Relaxed structures from a DFT study of HF adsorbed on bare CoSi2(111), ending in a Si-Co-Si trilayer

They can include metastable forms and reference structures, such as a clean host or a free molecule. Learned potentials proposed many of the starting structures, and made any amorphous part.

A slab (Co27FHSi54), relaxed in r2SCAN+rVV10 with the first 27 atoms held:
83
Lattice="11.2586 0 0 -5.6293 9.7502 0 0 0 25" pbc="T T F"
Si 0 0 5
Si 3.753 0 5
Si 7.506 0 5
Si -1.876 3.25 5
Si 1.876 3.25 5
Si 5.629 3.25 5
Si -3.753 6.5 5
Si 0 6.5 5
Si 3.753 6.5 5
Co 0 2.167 5.766
Co 3.753 2.167 5.766
Co 7.506 2.167 5.766
Co -1.876 5.417 5.766
Co 1.876 5.417 5.766
Co 5.629 5.417 5.766
Co -3.753 8.667 5.766
Co 0 8.667 5.766
Co 3.753 8.667 5.766
Si 1.876 1.083 6.532
Si 5.629 1.083 6.532
Si 9.382 1.083 6.532
Si 0 4.333 6.532
Si 3.753 4.333 6.532
Si 7.506 4.333 6.532
Si -1.876 7.583 6.532
Si 1.876 7.583 6.532
Si 5.629 7.583 6.532
Si 0.006 2.165 8.043
Si 3.758 2.163 8.042
Si 7.511 2.163 8.042
Si -1.87 5.414 8.041
Si 1.881 5.414 8.041
Si 5.635 5.413 8.042
Si -3.746 8.662 8.042
Si 0.005 8.662 8.041
Si 3.757 8.662 8.042
Co 1.882 1.08 8.844
Co 5.634 1.079 8.843
Co 9.387 1.08 8.844
Co 0.005 4.332 8.843
Co 3.758 4.33 8.843
Co 7.512 4.331 8.843
Co -1.87 7.58 8.844
Co 1.88 7.58 8.843
Co 5.635 7.58 8.845
Si -1.871 3.248 9.634
Si 1.88 3.248 9.633
Si 5.634 3.247 9.631
Si -3.747 6.497 9.636
Si 0.005 6.497 9.645
Si 3.756 6.497 9.634
Si -5.624 9.747 9.634
Si -1.871 9.746 9.636
Si 1.881 9.746 9.634
Si 1.887 1.077 11.141
Si 5.64 1.077 11.139
Si 9.393 1.077 11.14
Si 0.01 4.33 11.138
Si 3.764 4.327 11.138
Si 7.516 4.327 11.139
Si -1.864 7.576 11.139
Si 1.884 7.576 11.138
Si 5.64 7.576 11.141
Co -1.867 3.246 11.928
Co 1.886 3.247 11.928
Co 5.639 3.244 11.925
Co -3.742 6.493 11.932
Co 0.009 6.494 11.949
Co 3.76 6.493 11.929
Co -5.62 9.745 11.928
Co -1.866 9.744 11.931
Co 1.884 9.744 11.929
Si 0.006 2.165 12.587
Si 3.758 2.163 12.588
Si 7.512 2.163 12.587
Si -1.868 5.414 12.595
Si 1.881 5.413 12.592
Si 5.635 5.413 12.588
Si -3.745 8.662 12.589
Si 0.006 8.66 12.594
Si 3.757 8.662 12.588
H 0.091 6.433 14.508
F 0.187 6.366 15.436

A slab (Co27FHSi54), relaxed in r2SCAN+rVV10 with the first 27 atoms held:
83
Lattice="11.2586 0 0 -5.6293 9.7502 0 0 0 25" pbc="T T F"
Si 0 0 5
Si 3.753 0 5
Si 7.506 0 5
Si -1.876 3.25 5
Si 1.876 3.25 5
Si 5.629 3.25 5
Si -3.753 6.5 5
Si 0 6.5 5
Si 3.753 6.5 5
Co 0 2.167 5.766
Co 3.753 2.167 5.766
Co 7.506 2.167 5.766
Co -1.876 5.417 5.766
Co 1.876 5.417 5.766
Co 5.629 5.417 5.766
Co -3.753 8.667 5.766
Co 0 8.667 5.766
Co 3.753 8.667 5.766
Si 1.876 1.083 6.532
Si 5.629 1.083 6.532
Si 9.382 1.083 6.532
Si 0 4.333 6.532
Si 3.753 4.333 6.532
Si 7.506 4.333 6.532
Si -1.876 7.583 6.532
Si 1.876 7.583 6.532
Si 5.629 7.583 6.532
Si 0.005 2.163 8.042
Si 3.758 2.165 8.042
Si 7.511 2.163 8.042
Si -1.871 5.413 8.042
Si 1.883 5.414 8.041
Si 5.634 5.414 8.041
Si -3.749 8.663 8.042
Si 0.007 8.663 8.042
Si 3.758 8.662 8.041
Co 1.881 1.08 8.844
Co 5.635 1.08 8.844
Co 9.387 1.079 8.843
Co 0.006 4.33 8.843
Co 3.758 4.331 8.843
Co 7.51 4.33 8.843
Co -1.871 7.58 8.844
Co 1.883 7.58 8.844
Co 5.633 7.58 8.843
Si -1.872 3.247 9.631
Si 1.882 3.248 9.635
Si 5.633 3.248 9.635
Si -3.749 6.497 9.635
Si 0.006 6.497 9.635
Si 3.758 6.497 9.644
Si -5.625 9.746 9.635
Si -1.872 9.747 9.633
Si 1.882 9.746 9.635
Si 1.887 1.077 11.141
Si 5.641 1.077 11.141
Si 9.393 1.077 11.138
Si 0.011 4.327 11.138
Si 3.764 4.33 11.139
Si 7.517 4.327 11.138
Si -1.866 7.576 11.141
Si 1.89 7.575 11.139
Si 5.637 7.575 11.139
Co -1.867 3.244 11.925
Co 1.886 3.246 11.929
Co 5.639 3.246 11.929
Co -3.745 6.493 11.93
Co 0.011 6.493 11.93
Co 3.762 6.494 11.948
Co -5.622 9.744 11.929
Co -1.867 9.744 11.927
Co 1.887 9.743 11.93
Si 0.007 2.163 12.587
Si 3.759 2.165 12.588
Si 7.512 2.163 12.588
Si -1.87 5.413 12.588
Si 1.884 5.413 12.593
Si 5.634 5.414 12.593
Si -3.748 8.662 12.588
Si 0.008 8.662 12.588
Si 3.759 8.661 12.593
H 3.772 6.489 14.514
F 3.77 6.489 15.449

A slab (Co27FHSi54), relaxed in rev-vdW-DF2 with the first 27 atoms held:
83
Lattice="11.3464 0 0 -5.6732 9.8263 0 0 0 25.195" pbc="T T F"
Si 0 0 5.039
Si 3.782 0 5.039
Si 7.564 0 5.039
Si -1.891 3.275 5.039
Si 1.891 3.275 5.039
Si 5.673 3.275 5.039
Si -3.782 6.551 5.039
Si 0 6.551 5.039
Si 3.782 6.551 5.039
Co 0 2.184 5.811
Co 3.782 2.184 5.811
Co 7.565 2.184 5.811
Co -1.891 5.459 5.811
Co 1.891 5.459 5.811
Co 5.673 5.459 5.811
Co -3.782 8.735 5.811
Co 0 8.735 5.811
Co 3.782 8.735 5.811
Si 1.891 1.091 6.583
Si 5.673 1.091 6.583
Si 9.455 1.091 6.583
Si 0 4.367 6.583
Si 3.782 4.367 6.583
Si 7.564 4.367 6.583
Si -1.891 7.642 6.583
Si 1.891 7.642 6.583
Si 5.673 7.642 6.583
Si 0.003 2.18 8.104
Si 3.788 2.18 8.104
Si 7.568 2.18 8.102
Si -1.887 5.456 8.103
Si 1.895 5.458 8.104
Si 5.678 5.456 8.103
Si -3.778 8.731 8.103
Si 0.005 8.732 8.102
Si 3.785 8.732 8.102
Co 1.895 1.089 8.916
Co 5.679 1.088 8.916
Co 9.458 1.088 8.916
Co 0.004 4.364 8.916
Co 3.787 4.364 8.916
Co 7.568 4.364 8.915
Co -1.886 7.64 8.915
Co 1.895 7.642 8.916
Co 5.677 7.64 8.915
Si -1.887 3.271 9.725
Si 1.895 3.273 9.724
Si 5.678 3.272 9.726
Si -3.778 6.548 9.722
Si 0.005 6.549 9.725
Si 3.785 6.549 9.725
Si -5.67 9.824 9.725
Si -1.886 9.824 9.726
Si 1.895 9.823 9.736
Si 1.9 1.085 11.233
Si 5.685 1.084 11.232
Si 9.461 1.084 11.232
Si 0.009 4.362 11.233
Si 3.791 4.362 11.233
Si 7.573 4.362 11.231
Si -1.883 7.636 11.231
Si 1.9 7.64 11.232
Si 5.683 7.636 11.231
Co -1.885 3.269 12.037
Co 1.899 3.27 12.035
Co 5.682 3.27 12.037
Co -3.774 6.546 12.033
Co 0.008 6.548 12.037
Co 3.79 6.548 12.037
Co -5.667 9.82 12.037
Co -1.882 9.82 12.037
Co 1.899 9.821 12.059
Si 0.003 2.18 12.728
Si 3.788 2.18 12.729
Si 7.569 2.181 12.731
Si -1.886 5.456 12.728
Si 1.896 5.457 12.728
Si 5.678 5.456 12.728
Si -3.778 8.731 12.728
Si 0.004 8.731 12.731
Si 3.787 8.731 12.731
H 1.898 9.818 14.614
F 1.897 9.818 15.563

A slab (Co27FHSi54), relaxed in vdW-DF2 with the first 27 atoms held:
83
Lattice="11.6053 0 0 -5.8027 10.0505 0 0 0 25.77" pbc="T T F"
Si 0 0 5.154
Si 3.869 0 5.154
Si 7.737 0 5.154
Si -1.934 3.35 5.154
Si 1.934 3.35 5.154
Si 5.802 3.35 5.154
Si -3.869 6.7 5.154
Si 0 6.7 5.154
Si 3.869 6.7 5.154
Co 0 2.234 5.944
Co 3.869 2.234 5.944
Co 7.737 2.234 5.944
Co -1.934 5.584 5.944
Co 1.934 5.584 5.944
Co 5.802 5.584 5.944
Co -3.869 8.934 5.944
Co 0 8.934 5.944
Co 3.869 8.934 5.944
Si 1.934 1.116 6.733
Si 5.802 1.116 6.733
Si 9.671 1.116 6.733
Si 0 4.466 6.733
Si 3.869 4.466 6.733
Si 7.737 4.466 6.733
Si -1.934 7.817 6.733
Si 1.934 7.817 6.733
Si 5.802 7.817 6.733
Si 0.003 2.228 8.283
Si 3.876 2.229 8.283
Si 7.742 2.229 8.28
Si -1.929 5.58 8.282
Si 1.94 5.583 8.283
Si 5.808 5.58 8.282
Si -3.863 8.93 8.282
Si 0.006 8.931 8.281
Si 3.873 8.931 8.28
Co 1.939 1.113 9.124
Co 5.81 1.112 9.126
Co 9.674 1.112 9.126
Co 0.005 4.464 9.124
Co 3.874 4.464 9.124
Co 7.742 4.463 9.123
Co -1.928 7.814 9.123
Co 1.939 7.817 9.126
Co 5.807 7.814 9.123
Si -1.93 3.346 9.964
Si 1.939 3.347 9.962
Si 5.808 3.346 9.964
Si -3.863 6.697 9.96
Si 0.006 6.698 9.964
Si 3.873 6.698 9.964
Si -5.799 10.047 9.964
Si -1.928 10.047 9.964
Si 1.939 10.047 9.981
Si 1.946 1.109 11.502
Si 5.818 1.107 11.502
Si 9.68 1.107 11.501
Si 0.012 4.459 11.502
Si 3.881 4.46 11.502
Si 7.749 4.461 11.498
Si -1.923 7.809 11.498
Si 1.946 7.813 11.501
Si 5.816 7.809 11.498
Co -1.925 3.343 12.319
Co 1.945 3.343 12.317
Co 5.815 3.343 12.32
Co -3.858 6.694 12.315
Co 0.01 6.696 12.319
Co 3.879 6.696 12.319
Co -5.794 10.043 12.319
Co -1.922 10.043 12.319
Co 1.944 10.044 12.351
Si 0.005 2.229 13.051
Si 3.875 2.229 13.052
Si 7.742 2.232 13.054
Si -1.928 5.579 13.052
Si 1.94 5.581 13.051
Si 5.808 5.58 13.052
Si -3.863 8.93 13.052
Si 0.003 8.929 13.053
Si 3.876 8.929 13.053
H 1.944 10.037 15.116
F 1.939 10.029 16.061
